Relaxed structures from a DFT study of the hcp Ru(0001) / about 10 Å of melt-quenched W5Si3 / hcp Ru(0001) junction

They can include metastable forms and reference structures, such as a clean host or a free molecule. Learned potentials proposed many of the starting structures, and made any amorphous part.

The stack (Ru120Si18W30), relaxed in r2SCAN under constraints:
168
Lattice="9.3677 0 0 -4.6838 8.1127 0 0 0 42" pbc="T T F"
Ru 3.123 0 6.5
Ru 7.806 0 6.5
Ru 0.781 1.352 6.5
Ru 5.464 1.352 6.5
Ru -1.561 2.704 6.5
Ru 3.123 2.704 6.5
Ru 0.781 4.056 6.5
Ru 5.464 4.056 6.5
Ru -1.561 5.408 6.5
Ru 3.123 5.408 6.5
Ru -3.903 6.761 6.5
Ru 0.781 6.761 6.5
Ru 0 0 8.631
Ru 4.684 0 8.631
Ru 2.342 1.352 8.631
Ru 7.026 1.352 8.631
Ru 0 2.704 8.631
Ru 4.684 2.704 8.631
Ru -2.342 4.056 8.631
Ru 2.342 4.056 8.631
Ru 0 5.408 8.631
Ru 4.684 5.408 8.631
Ru -2.342 6.761 8.631
Ru 2.342 6.761 8.631
Ru 5.462 1.353 10.743
Ru 0.779 1.352 10.759
Ru -1.56 2.708 10.76
Ru 3.114 2.708 10.759
Ru 0.783 4.06 10.753
Ru 5.461 4.065 10.754
Ru -1.563 5.412 10.758
Ru 3.12 5.408 10.764
Ru 0.783 6.755 10.761
Ru 5.462 6.755 10.76
Ru -1.568 8.108 10.756
Ru 3.122 8.105 10.755
Ru 2.336 1.348 12.877
Ru 7.028 1.341 12.858
Ru 0.015 2.715 12.877
Ru 4.677 2.728 12.866
Ru -2.347 4.07 12.865
Ru 2.329 4.074 12.899
Ru -0.001 5.414 12.882
Ru 4.669 5.418 12.9
Ru -2.355 6.735 12.909
Ru 2.329 6.747 12.904
Ru -4.673 8.098 12.87
Ru 0.005 8.101 12.853
Ru 5.437 1.354 14.911
Ru -1.526 8.094 14.944
Ru 0.771 1.306 15
Ru -1.569 2.737 14.95
Ru 3.092 2.732 15.001
Ru 0.801 4.112 15.042
Ru 5.485 4.075 15.014
Ru 3.17 8.098 14.983
Ru -1.532 5.379 15.067
Ru 3.125 5.395 15.117
Ru 0.739 6.76 15.111
Ru 5.431 6.778 15.099
Si 2.384 1.272 16.839
Si 7.053 1.364 16.765
Si -0.004 2.733 16.878
Si 4.628 2.774 16.937
Si -2.406 6.628 16.991
W 2.28 6.898 17.194
W 4.701 0.224 17.262
W 7.01 3.938 17.304
W 2.24 4.078 17.363
W 4.64 5.342 17.378
W 0.008 0.063 17.512
W -0.037 5.451 17.617
Si 1.556 2.187 18.865
W -2.003 8.047 19.05
W 7.086 1.131 19.206
Si -0.911 3.624 19.252
Si 3.613 4.008 19.528
Si 4.52 1.498 19.662
W 3.054 6.497 19.676
W 0.617 7.198 19.715
W 5.59 6.097 19.797
W 6 3.489 19.9
W 0.32 0.575 20.243
W 1.187 4.21 20.342
W -1.362 5.768 20.83
Si -1.368 2.385 21.356
W 3.446 0.243 21.748
Si 2.862 2.738 21.803
Si 5.592 1.706 21.949
W 2.863 8.069 21.891
W 3.806 5.035 21.956
W 1.051 6.219 22.206
W 6.407 4.249 22.375
W -3.801 7.006 22.389
W 0.818 1.676 22.596
W -0.336 4.14 22.814
W -1.603 6.5 23.874
W 7.467 1.692 23.986
W 5.23 0.138 24.083
W 2.491 4.03 24.081
W 4.951 2.938 24.225
W 2.948 6.801 24.233
Si 2.868 1.318 24.366
Si 5.123 5.479 24.447
Si 0.387 0.128 24.566
Si 0.605 5.641 24.705
Si 0.351 2.766 24.811
Si -2.012 4.128 24.776
Ru 3.554 0.051 26.349
Ru 5.904 1.47 26.329
Ru 8.209 0.136 26.446
Ru 3.522 5.472 26.442
Ru -3.403 6.833 26.397
Ru 1.264 1.406 26.5
Ru 3.533 2.815 26.503
Ru 5.817 4.143 26.55
Ru -1.131 5.544 26.543
Ru 1.238 6.949 26.524
Ru -1.175 2.76 26.582
Ru 1.241 4.161 26.58
Ru 0.426 0.09 28.592
Ru 5.097 0.131 28.607
Ru 2.78 1.437 28.623
Ru 7.422 1.435 28.65
Ru 0.428 2.792 28.647
Ru 5.105 2.787 28.635
Ru -1.929 4.163 28.646
Ru 0.431 5.527 28.625
Ru 5.092 5.538 28.604
Ru -1.924 6.874 28.623
Ru 2.774 6.862 28.608
Ru 2.779 4.147 28.656
Ru 3.55 0.096 30.741
Ru 8.237 0.098 30.748
Ru 1.206 1.444 30.745
Ru 5.88 4.16 30.75
Ru -1.138 5.513 30.748
Ru -3.478 6.862 30.743
Ru 1.206 6.867 30.75
Ru 5.886 1.449 30.751
Ru -1.141 2.8 30.755
Ru 3.546 2.799 30.755
Ru 1.205 4.16 30.755
Ru 3.549 5.513 30.75
Ru 0.426 0.099 32.875
Ru 5.11 0.099 32.875
Ru 2.768 1.451 32.875
Ru 7.452 1.451 32.875
Ru 0.426 2.804 32.875
Ru 5.11 2.804 32.875
Ru -1.915 4.156 32.875
Ru 2.768 4.156 32.875
Ru 0.426 5.508 32.875
Ru 5.11 5.508 32.875
Ru -1.915 6.86 32.875
Ru 2.768 6.86 32.875
Ru 3.549 0.099 35.006
Ru 8.233 0.099 35.006
Ru 1.207 1.451 35.006
Ru 5.891 1.451 35.006
Ru -1.135 2.804 35.006
Ru 3.549 2.804 35.006
Ru 1.207 4.156 35.006
Ru 5.891 4.156 35.006
Ru -1.135 5.508 35.006
Ru 3.549 5.508 35.006
Ru -3.477 6.86 35.006
Ru 1.207 6.86 35.006

The stack (Ru120Si18W30), relaxed in r2SCAN under constraints:
168
Lattice="9.3677 0 0 -4.6838 8.1127 0 0 0 42" pbc="T T F"
Ru 3.123 0 6.5
Ru 7.806 0 6.5
Ru 0.781 1.352 6.5
Ru 5.464 1.352 6.5
Ru -1.561 2.704 6.5
Ru 3.123 2.704 6.5
Ru 0.781 4.056 6.5
Ru 5.464 4.056 6.5
Ru -1.561 5.408 6.5
Ru 3.123 5.408 6.5
Ru -3.903 6.761 6.5
Ru 0.781 6.761 6.5
Ru 0 0 8.631
Ru 4.684 0 8.631
Ru 2.342 1.352 8.631
Ru 7.026 1.352 8.631
Ru 0 2.704 8.631
Ru 4.684 2.704 8.631
Ru -2.342 4.056 8.631
Ru 2.342 4.056 8.631
Ru 0 5.408 8.631
Ru 4.684 5.408 8.631
Ru -2.342 6.761 8.631
Ru 2.342 6.761 8.631
Ru 3.127 0 10.764
Ru 7.801 0.002 10.759
Ru 5.46 1.35 10.767
Ru 0.778 1.352 10.755
Ru -1.559 2.7 10.761
Ru 3.118 2.706 10.76
Ru 0.777 4.056 10.767
Ru 5.463 4.053 10.753
Ru -1.559 5.411 10.762
Ru 3.118 5.412 10.76
Ru -3.9 6.766 10.754
Ru 0.774 6.763 10.762
Ru -2.333 4.056 12.844
Ru 4.673 0.005 12.903
Ru 9.36 0.008 12.863
Ru 2.335 1.346 12.862
Ru 7.004 1.355 12.878
Ru 0.013 2.694 12.883
Ru 4.671 2.693 12.875
Ru 2.329 4.06 12.862
Ru 0.01 5.415 12.888
Ru 4.69 5.428 12.853
Ru -2.34 6.764 12.867
Ru 2.313 6.772 12.87
Ru 5.447 4.036 14.938
Ru 0.801 1.382 14.999
Ru 3.095 2.683 15.039
Ru -1.57 2.763 14.98
Ru -1.515 5.419 15.027
Ru 3.132 5.434 14.991
Ru 5.409 6.788 14.967
Ru 3.102 8.078 15.032
Ru 5.437 1.36 15.138
Ru 0.723 4.035 15.121
Ru -1.538 8.11 15.051
Ru 0.79 6.811 15.164
Si -3.12 5.517 16.848
Si 8.594 1.333 16.868
W 1.659 5.271 17.147
W 4.021 4.022 17.167
W 3.75 1.353 17.257
W 6.352 2.787 17.27
W -0.809 6.712 17.296
W 3.936 6.773 17.278
W 1.465 2.528 17.416
W 6.264 0.115 17.522
W -0.801 4.063 17.468
W -3.105 7.838 18.346
W 5.678 5.172 19.273
Si 1.087 6.31 19.276
Si 3.918 0.068 19.379
W -0.584 1.284 19.371
W 5.042 2.401 19.571
W 3.075 4.578 19.57
Si 4.075 6.992 19.689
Si 7.371 3.43 19.761
W 0.577 3.832 19.848
Si 6.434 0.291 20.118
W 2.346 1.884 20.085
W -1.229 5.873 20.193
W -3.245 7.603 21.166
Si 4.153 5.649 21.677
W 4.386 0.403 21.786
W 6.863 2.03 21.82
W 1.596 6.333 21.797
Si 3.597 8.029 21.836
Si 4.246 2.973 21.978
Si 1.981 3.827 21.954
Si -0.734 4.003 21.963
W 0.427 1.857 22.257
W 6.226 4.615 22.303
Si -1.069 6.342 22.598
W 5.103 7.034 23.867
W 2.748 0.259 24.038
W 7.474 0.383 24.147
W 5.14 1.792 24.11
W 0.547 4.614 24.082
W 2.749 3.046 24.225
W -1.724 3.067 24.233
Si 2.806 5.779 24.429
Si 0.519 7.239 24.353
Si 5.05 4.394 24.552
Si -2.081 5.695 24.604
Si 0.502 1.64 24.684
Ru 1.233 0.262 26.44
Ru 5.901 0.358 26.391
Ru 3.538 1.675 26.358
Ru 5.907 3.025 26.43
Ru -1.099 4.4 26.431
Ru 1.194 5.756 26.437
Ru -1.134 7.135 26.389
Ru 3.568 7.105 26.402
Ru 8.207 1.677 26.462
Ru 1.216 3.092 26.467
Ru 3.512 4.368 26.476
Ru 5.814 5.767 26.451
Ru 0.434 1.679 28.545
Ru 2.779 0.332 28.554
Ru 7.442 0.33 28.558
Ru 5.105 1.688 28.555
Ru 2.774 3.031 28.565
Ru 7.457 3.045 28.565
Ru 0.433 4.412 28.574
Ru 5.109 4.386 28.568
Ru -1.919 5.75 28.551
Ru 2.765 5.759 28.564
Ru 0.421 7.105 28.551
Ru 5.098 7.104 28.588
Ru 1.212 0.337 30.696
Ru 5.89 0.339 30.682
Ru 3.549 1.686 30.686
Ru 8.233 1.69 30.689
Ru 1.207 3.043 30.692
Ru 5.892 3.038 30.693
Ru -1.136 4.398 30.679
Ru 3.546 4.392 30.69
Ru 5.892 5.746 30.686
Ru 1.206 5.75 30.689
Ru -1.132 7.099 30.686
Ru 3.548 7.101 30.687
Ru 2.771 0.338 32.813
Ru 7.455 0.338 32.813
Ru 0.429 1.69 32.813
Ru 5.113 1.69 32.813
Ru 2.771 3.042 32.813
Ru 7.455 3.042 32.813
Ru 0.429 4.394 32.813
Ru 5.113 4.394 32.813
Ru -1.913 5.746 32.813
Ru 2.771 5.746 32.813
Ru 0.429 7.098 32.813
Ru 5.113 7.098 32.813
Ru 1.21 0.338 34.944
Ru 5.893 0.338 34.944
Ru 3.552 1.69 34.944
Ru 8.235 1.69 34.944
Ru 1.21 3.042 34.944
Ru 5.893 3.042 34.944
Ru -1.132 4.394 34.944
Ru 3.552 4.394 34.944
Ru 1.21 5.746 34.944
Ru 5.893 5.746 34.944
Ru -1.132 7.098 34.944
Ru 3.552 7.098 34.944

The stack (Ru120Si18W30), relaxed in r2SCAN under constraints:
168
Lattice="9.3677 0 0 -4.6838 8.1127 0 0 0 42" pbc="T T F"
Ru 3.123 0 6.5
Ru 7.806 0 6.5
Ru 0.781 1.352 6.5
Ru 5.464 1.352 6.5
Ru -1.561 2.704 6.5
Ru 3.123 2.704 6.5
Ru 0.781 4.056 6.5
Ru 5.464 4.056 6.5
Ru -1.561 5.408 6.5
Ru 3.123 5.408 6.5
Ru -3.903 6.761 6.5
Ru 0.781 6.761 6.5
Ru 0 0 8.631
Ru 4.684 0 8.631
Ru 2.342 1.352 8.631
Ru 7.026 1.352 8.631
Ru 0 2.704 8.631
Ru 4.684 2.704 8.631
Ru -2.342 4.056 8.631
Ru 2.342 4.056 8.631
Ru 0 5.408 8.631
Ru 4.684 5.408 8.631
Ru -2.342 6.761 8.631
Ru 2.342 6.761 8.631
Ru 3.13 0.002 10.755
Ru 5.467 1.345 10.759
Ru 0.78 1.351 10.758
Ru 3.12 2.704 10.757
Ru 7.804 2.708 10.758
Ru 0.776 4.059 10.757
Ru 5.46 4.062 10.758
Ru -1.567 5.413 10.764
Ru 3.124 5.419 10.754
Ru 0.785 6.76 10.769
Ru 5.464 6.758 10.76
Ru 3.114 8.103 10.77
Ru 4.681 2.709 12.839
Ru 2.347 4.077 12.845
Ru 7.038 1.349 12.868
Ru 2.358 1.354 12.869
Ru -0.01 2.716 12.868
Ru 7 4.058 12.888
Ru -0.011 5.411 12.871
Ru 4.672 5.408 12.893
Ru 2.332 6.731 12.931
Ru -2.345 6.789 12.863
Ru 0.014 8.097 12.91
Ru 4.675 8.106 12.871
Ru 0.772 1.408 14.959
Ru 5.531 1.372 14.992
Ru 3.076 2.717 14.952
Ru 0.809 4.001 14.998
Ru 5.46 3.984 15.002
Ru -1.598 5.436 14.989
Ru 5.427 6.731 15.026
Ru -1.528 8.086 15.018
Ru -1.565 2.712 15.067
Ru 3.176 5.392 15.071
Ru 3.108 8.072 15.109
Ru 0.736 6.717 15.157
Si 1.534 0.086 16.882
Si 3.97 1.609 16.856
Si 6.095 5.282 16.947
W -0.695 4.324 17.102
Si 1.745 5.44 17.111
W 6.162 0.089 17.181
W -0.71 1.342 17.152
W 1.655 2.786 17.346
W 6.299 2.746 17.52
W 3.995 6.769 17.462
W -0.991 7.033 17.592
W 4.011 4.147 18.19
Si -0.956 2.799 19.111
Si -2.022 5.119 19.165
W 1.12 0.467 19.322
W 3.914 1.65 19.339
Si 0.742 7.59 19.411
W 7.782 0.388 19.622
W 0.432 4.898 19.555
Si 2.707 5.943 19.674
Si 1.75 2.827 19.871
W 5.239 6.022 20.01
W 6.134 3.067 20.334
W -1.42 7.426 20.57
Si 3.765 3.793 20.843
W -0.276 2.325 21.378
W -1.489 5.076 21.721
W 1.1 6.799 21.702
Si 4.97 1.099 21.804
W 1.502 4.192 22.112
Si 7.838 0.275 22.15
W 2.51 1.655 22.164
Si 5.528 4.586 22.191
W 3.537 5.945 22.239
W -3.712 7.617 22.177
Si 6.976 2.589 22.622
W -0.835 7.118 23.548
W 6.278 0.325 24.164
W -0.585 1.509 24.194
W 3.831 4.144 24.227
W -0.751 4.194 24.153
W -3.155 5.648 24.285
Si 4.004 1.557 24.434
W 1.484 5.687 24.396
W 1.716 0.267 24.529
Si 1.551 2.985 24.546
Si 3.908 6.97 24.627
Si 6.273 3.019 24.807
Ru -1.543 5.668 26.395
Ru 7.796 0.29 26.498
Ru 5.462 1.558 26.538
Ru 3.126 5.617 26.534
Ru 0.761 7.049 26.479
Ru 3.183 0.252 26.584
Ru 0.76 1.63 26.623
Ru 3.119 2.949 26.563
Ru -1.493 2.954 26.569
Ru 0.748 4.321 26.563
Ru 5.418 4.347 26.58
Ru -3.897 6.993 26.57
Ru 3.89 7.015 28.649
Ru 6.248 0.248 28.673
Ru 1.575 0.253 28.68
Ru -0.791 1.592 28.693
Ru 3.907 1.608 28.688
Ru 1.568 2.97 28.684
Ru 6.249 2.961 28.662
Ru -0.796 4.329 28.663
Ru 3.889 4.303 28.697
Ru -3.097 5.668 28.667
Ru 1.554 5.683 28.656
Ru -0.78 6.995 28.672
Ru 3.125 0.254 30.804
Ru 7.805 0.251 30.807
Ru 0.781 1.609 30.799
Ru 5.471 1.607 30.797
Ru -1.561 2.963 30.802
Ru 3.123 2.957 30.812
Ru 0.779 4.318 30.794
Ru 5.467 4.314 30.797
Ru -1.561 5.666 30.806
Ru 3.117 5.667 30.799
Ru -3.905 7.013 30.797
Ru 0.783 7.018 30.796
Ru 1.559 0.256 32.926
Ru 6.243 0.256 32.926
Ru -0.783 1.608 32.926
Ru 3.901 1.608 32.926
Ru 1.559 2.96 32.926
Ru 6.243 2.96 32.926
Ru -0.783 4.312 32.926
Ru 3.901 4.312 32.926
Ru -3.124 5.665 32.926
Ru 1.559 5.665 32.926
Ru -0.783 7.017 32.926
Ru 3.901 7.017 32.926
Ru 3.121 0.256 35.057
Ru 7.804 0.256 35.057
Ru 0.779 1.608 35.057
Ru 5.463 1.608 35.057
Ru -1.563 2.96 35.057
Ru 3.121 2.96 35.057
Ru 0.779 4.312 35.057
Ru 5.463 4.312 35.057
Ru -1.563 5.665 35.057
Ru 3.121 5.665 35.057
Ru -3.905 7.017 35.057
Ru 0.779 7.017 35.057

One of the parted halves (Ru60Si5W7), relaxed in r2SCAN with the first 24 atoms held:
72
Lattice="9.3677 0 0 -4.6838 8.1127 0 0 0 42" pbc="T T F"
Ru 3.123 0 6.5
Ru 7.806 0 6.5
Ru 0.781 1.352 6.5
Ru 5.464 1.352 6.5
Ru -1.561 2.704 6.5
Ru 3.123 2.704 6.5
Ru 0.781 4.056 6.5
Ru 5.464 4.056 6.5
Ru -1.561 5.408 6.5
Ru 3.123 5.408 6.5
Ru -3.903 6.761 6.5
Ru 0.781 6.761 6.5
Ru 0 0 8.631
Ru 4.684 0 8.631
Ru 2.342 1.352 8.631
Ru 7.026 1.352 8.631
Ru 0 2.704 8.631
Ru 4.684 2.704 8.631
Ru -2.342 4.056 8.631
Ru 2.342 4.056 8.631
Ru 0 5.408 8.631
Ru 4.684 5.408 8.631
Ru -2.342 6.761 8.631
Ru 2.342 6.761 8.631
Ru 5.458 1.35 10.752
Ru 0.776 1.351 10.76
Ru 3.119 2.704 10.757
Ru 7.805 2.704 10.754
Ru 0.776 4.057 10.754
Ru 5.459 4.055 10.764
Ru -1.564 5.41 10.756
Ru 3.118 5.41 10.756
Ru 0.778 6.76 10.761
Ru 5.461 6.755 10.754
Ru -1.563 8.111 10.756
Ru 3.117 8.109 10.756
Ru 2.333 1.347 12.872
Ru 7.015 1.347 12.865
Ru -0.008 2.705 12.874
Ru 4.674 2.698 12.874
Ru -2.337 4.048 12.877
Ru 2.343 4.067 12.886
Ru 0.006 5.405 12.884
Ru 4.671 5.416 12.895
Ru -2.348 6.762 12.879
Ru 2.336 6.753 12.893
Ru -0.008 8.109 12.888
Ru 4.68 8.101 12.864
Ru 3.115 0 15.027
Ru 7.819 0.018 15.045
Ru 0.759 1.342 14.994
Ru 5.445 1.344 15.012
Ru 3.102 2.721 15.003
Ru 7.779 2.7 15.007
Ru 5.464 4.05 14.999
Ru 0.791 4.066 15.05
Ru -1.567 5.392 15.005
Ru 3.118 5.407 15.114
Ru 0.751 6.757 15.089
Ru 5.455 6.771 15.053
Si 6.969 1.336 17.144
Si 2.258 1.369 17.051
Si 0.038 2.742 17.128
Si 4.755 2.809 17.141
W -2.266 3.994 17.145
W 9.354 0.019 17.177
W 4.566 0.157 17.161
W 2.375 3.997 17.201
W 0.046 5.413 17.225
W 4.743 5.421 17.218
Si -2.302 6.662 17.188
W 2.328 6.834 17.212

One of the parted halves (Ru60Si13W23), relaxed in r2SCAN with the first 24 atoms held:
96
Lattice="9.3677 0 0 -4.6838 8.1127 0 0 0 42" pbc="T T F"
Ru 0.426 0.099 32.875
Ru 5.11 0.099 32.875
Ru 2.768 1.451 32.875
Ru 7.452 1.451 32.875
Ru 0.426 2.804 32.875
Ru 5.11 2.804 32.875
Ru -1.915 4.156 32.875
Ru 2.768 4.156 32.875
Ru 0.426 5.508 32.875
Ru 5.11 5.508 32.875
Ru -1.915 6.86 32.875
Ru 2.768 6.86 32.875
Ru 3.549 0.099 35.006
Ru 8.233 0.099 35.006
Ru 1.207 1.451 35.006
Ru 5.891 1.451 35.006
Ru -1.135 2.804 35.006
Ru 3.549 2.804 35.006
Ru 1.207 4.156 35.006
Ru 5.891 4.156 35.006
Ru -1.135 5.508 35.006
Ru 3.549 5.508 35.006
Ru -3.477 6.86 35.006
Ru 1.207 6.86 35.006
Si 1.83 2.247 18.679
Si -1.262 3.244 18.974
Si 4.198 1.649 19.383
Si 3.362 4.228 19.483
W 6.649 1.102 19.617
W -0.082 0.961 19.841
W 2.516 6.596 19.836
W 0.084 7.234 19.773
W 2.331 0.017 19.856
W 5.766 3.617 20.008
W 5.062 6.232 20.004
W 0.903 4.068 20.263
W -1.567 5.405 20.521
Si -1.368 2.602 21.322
Si 2.927 2.775 21.643
W 3.196 8.096 21.894
W 3.615 0.29 22.026
Si 5.753 1.683 21.986
W 3.716 5.094 22.053
W 0.995 6.305 22.157
W -3.621 7.137 22.347
W 0.829 1.725 22.398
W 6.325 4.29 22.45
W -0.304 4.217 22.803
W 7.516 1.743 23.964
W 2.443 4.011 24.012
W -1.603 6.506 23.96
W 5.305 0.148 24.164
W 4.924 2.938 24.237
W 2.932 6.833 24.227
Si 2.824 1.306 24.42
Si 0.338 0.214 24.495
Si 5.118 5.519 24.456
Si 0.632 5.657 24.714
Si 0.382 2.737 24.758
Si -2.016 4.127 24.79
Ru 3.563 0.044 26.362
Ru 8.217 0.137 26.448
Ru 5.918 1.483 26.377
Ru 3.517 5.462 26.427
Ru -3.408 6.846 26.367
Ru 1.255 1.398 26.487
Ru 3.522 2.814 26.488
Ru -1.153 2.765 26.577
Ru 5.811 4.144 26.556
Ru 1.235 4.152 26.574
Ru -1.133 5.535 26.559
Ru 1.248 6.936 26.55
Ru 0.426 0.09 28.599
Ru 5.098 0.133 28.606
Ru 2.781 1.433 28.621
Ru 7.427 1.438 28.645
Ru 0.433 2.793 28.649
Ru 5.098 2.787 28.635
Ru -1.929 4.156 28.646
Ru 0.431 5.518 28.633
Ru 5.092 5.544 28.592
Ru -1.931 6.873 28.62
Ru 2.785 6.86 28.61
Ru 2.773 4.146 28.65
Ru 3.55 0.096 30.74
Ru 8.236 0.098 30.749
Ru 1.206 1.443 30.746
Ru 5.879 4.161 30.749
Ru -1.139 5.514 30.747
Ru 3.55 5.509 30.748
Ru -3.479 6.861 30.744
Ru 1.207 6.866 30.748
Ru 5.887 1.449 30.752
Ru -1.14 2.8 30.753
Ru 3.546 2.798 30.753
Ru 1.206 4.158 30.757

One of the parted halves (Ru60), relaxed in r2SCAN with the first 24 atoms held:
60
Lattice="9.3677 0 0 -4.6838 8.1127 0 0 0 42" pbc="T T F"
Ru 3.123 0 6.5
Ru 7.806 0 6.5
Ru 0.781 1.352 6.5
Ru 5.464 1.352 6.5
Ru -1.561 2.704 6.5
Ru 3.123 2.704 6.5
Ru 0.781 4.056 6.5
Ru 5.464 4.056 6.5
Ru -1.561 5.408 6.5
Ru 3.123 5.408 6.5
Ru -3.903 6.761 6.5
Ru 0.781 6.761 6.5
Ru 0 0 8.631
Ru 4.684 0 8.631
Ru 2.342 1.352 8.631
Ru 7.026 1.352 8.631
Ru 0 2.704 8.631
Ru 4.684 2.704 8.631
Ru -2.342 4.056 8.631
Ru 2.342 4.056 8.631
Ru 0 5.408 8.631
Ru 4.684 5.408 8.631
Ru -2.342 6.761 8.631
Ru 2.342 6.761 8.631
Ru 3.118 0 10.762
Ru 7.802 0 10.762
Ru 0.776 1.352 10.762
Ru 5.46 1.352 10.762
Ru 3.118 2.704 10.762
Ru 7.802 2.704 10.762
Ru 0.776 4.056 10.762
Ru 5.46 4.056 10.762
Ru -1.566 5.409 10.762
Ru 3.118 5.409 10.762
Ru 0.776 6.761 10.762
Ru 5.46 6.761 10.762
Ru 4.682 0 12.909
Ru 9.366 0 12.909
Ru 2.34 1.352 12.909
Ru 7.024 1.352 12.909
Ru -0.002 2.704 12.909
Ru 4.682 2.704 12.909
Ru 2.34 4.057 12.909
Ru 7.024 4.057 12.909
Ru -0.002 5.409 12.909
Ru 4.682 5.408 12.909
Ru -2.344 6.761 12.909
Ru 2.34 6.761 12.909
Ru 3.119 0.001 14.959
Ru 7.803 0 14.959
Ru 0.777 1.352 14.959
Ru 5.461 1.352 14.959
Ru 3.119 2.705 14.959
Ru 7.803 2.705 14.959
Ru 0.777 4.056 14.959
Ru 5.461 4.056 14.959
Ru -1.565 5.409 14.959
Ru 3.119 5.409 14.959
Ru 0.777 6.761 14.959
Ru 5.461 6.761 14.959

One of the parted halves (Ru60Si18W30), relaxed in r2SCAN with the first 24 atoms held:
108
Lattice="9.3677 0 0 -4.6838 8.1127 0 0 0 42" pbc="T T F"
Ru 1.559 0.256 32.926
Ru 6.243 0.256 32.926
Ru -0.783 1.608 32.926
Ru 3.901 1.608 32.926
Ru 1.559 2.96 32.926
Ru 6.243 2.96 32.926
Ru -0.783 4.312 32.926
Ru 3.901 4.312 32.926
Ru -3.124 5.665 32.926
Ru 1.559 5.665 32.926
Ru -0.783 7.017 32.926
Ru 3.901 7.017 32.926
Ru 3.121 0.256 35.057
Ru 7.804 0.256 35.057
Ru 0.779 1.608 35.057
Ru 5.463 1.608 35.057
Ru -1.563 2.96 35.057
Ru 3.121 2.96 35.057
Ru 0.779 4.312 35.057
Ru 5.463 4.312 35.057
Ru -1.563 5.665 35.057
Ru 3.121 5.665 35.057
Ru -3.905 7.017 35.057
Ru 0.779 7.017 35.057
Si 1.466 0.193 16.849
Si 3.984 1.666 16.895
W -0.734 1.416 17.042
Si 1.802 5.448 17.138
Si 6.123 5.395 17.137
W 6.113 0.134 17.154
W -0.675 4.421 17.175
W 1.608 2.794 17.457
W 3.989 6.915 17.572
W 6.281 2.776 17.721
W -1.114 7.179 17.717
W 3.959 4.114 18.189
Si -0.812 2.731 19.051
Si -2.013 5.063 19.211
W 1.135 0.54 19.356
Si 0.742 7.644 19.366
W 3.888 1.673 19.468
W 0.431 4.924 19.506
W 7.764 0.382 19.554
Si 2.713 5.952 19.699
Si 1.758 2.87 19.923
W 5.265 6.052 19.957
W 6.165 3.042 20.351
W -1.414 7.422 20.57
Si 3.788 3.821 20.881
W -0.279 2.356 21.37
W -1.46 5.058 21.716
W 1.114 6.806 21.657
Si 4.957 1.091 21.873
Si 7.847 0.298 22.096
W 1.499 4.204 22.134
W 2.498 1.669 22.202
Si 5.547 4.619 22.182
W 3.54 5.964 22.244
W -3.708 7.61 22.164
Si 6.981 2.583 22.644
W -0.827 7.118 23.524
W 6.303 0.309 24.141
W -0.575 1.497 24.185
W 3.83 4.139 24.221
W -0.756 4.189 24.155
W -3.149 5.658 24.281
Si 4.018 1.549 24.443
W 1.478 5.693 24.393
W 1.729 0.256 24.531
Si 1.55 2.984 24.551
Si 3.911 6.958 24.637
Si 6.263 3.027 24.812
Ru -1.543 5.665 26.403
Ru 7.798 0.288 26.495
Ru 5.465 1.552 26.531
Ru 3.124 5.612 26.533
Ru 0.763 7.046 26.483
Ru 3.186 0.251 26.584
Ru 0.761 1.628 26.619
Ru -1.491 2.95 26.563
Ru 3.12 2.95 26.561
Ru 0.748 4.319 26.562
Ru 5.417 4.35 26.578
Ru -3.895 6.992 26.573
Ru 3.892 7.013 28.649
Ru 6.25 0.247 28.672
Ru 1.577 0.253 28.68
Ru -0.79 1.59 28.692
Ru 3.91 1.608 28.686
Ru 1.57 2.968 28.683
Ru 6.25 2.96 28.659
Ru -0.796 4.325 28.663
Ru 3.891 4.303 28.698
Ru -3.095 5.666 28.668
Ru 1.554 5.682 28.655
Ru -0.778 6.994 28.675
Ru 3.125 0.253 30.804
Ru 7.805 0.251 30.806
Ru 0.782 1.608 30.8
Ru 5.472 1.607 30.797
Ru -1.561 2.962 30.801
Ru 3.124 2.956 30.813
Ru 0.779 4.317 30.794
Ru 5.468 4.313 30.797
Ru -1.56 5.665 30.806
Ru 3.118 5.667 30.8
Ru -3.904 7.012 30.798
Ru 0.784 7.018 30.797
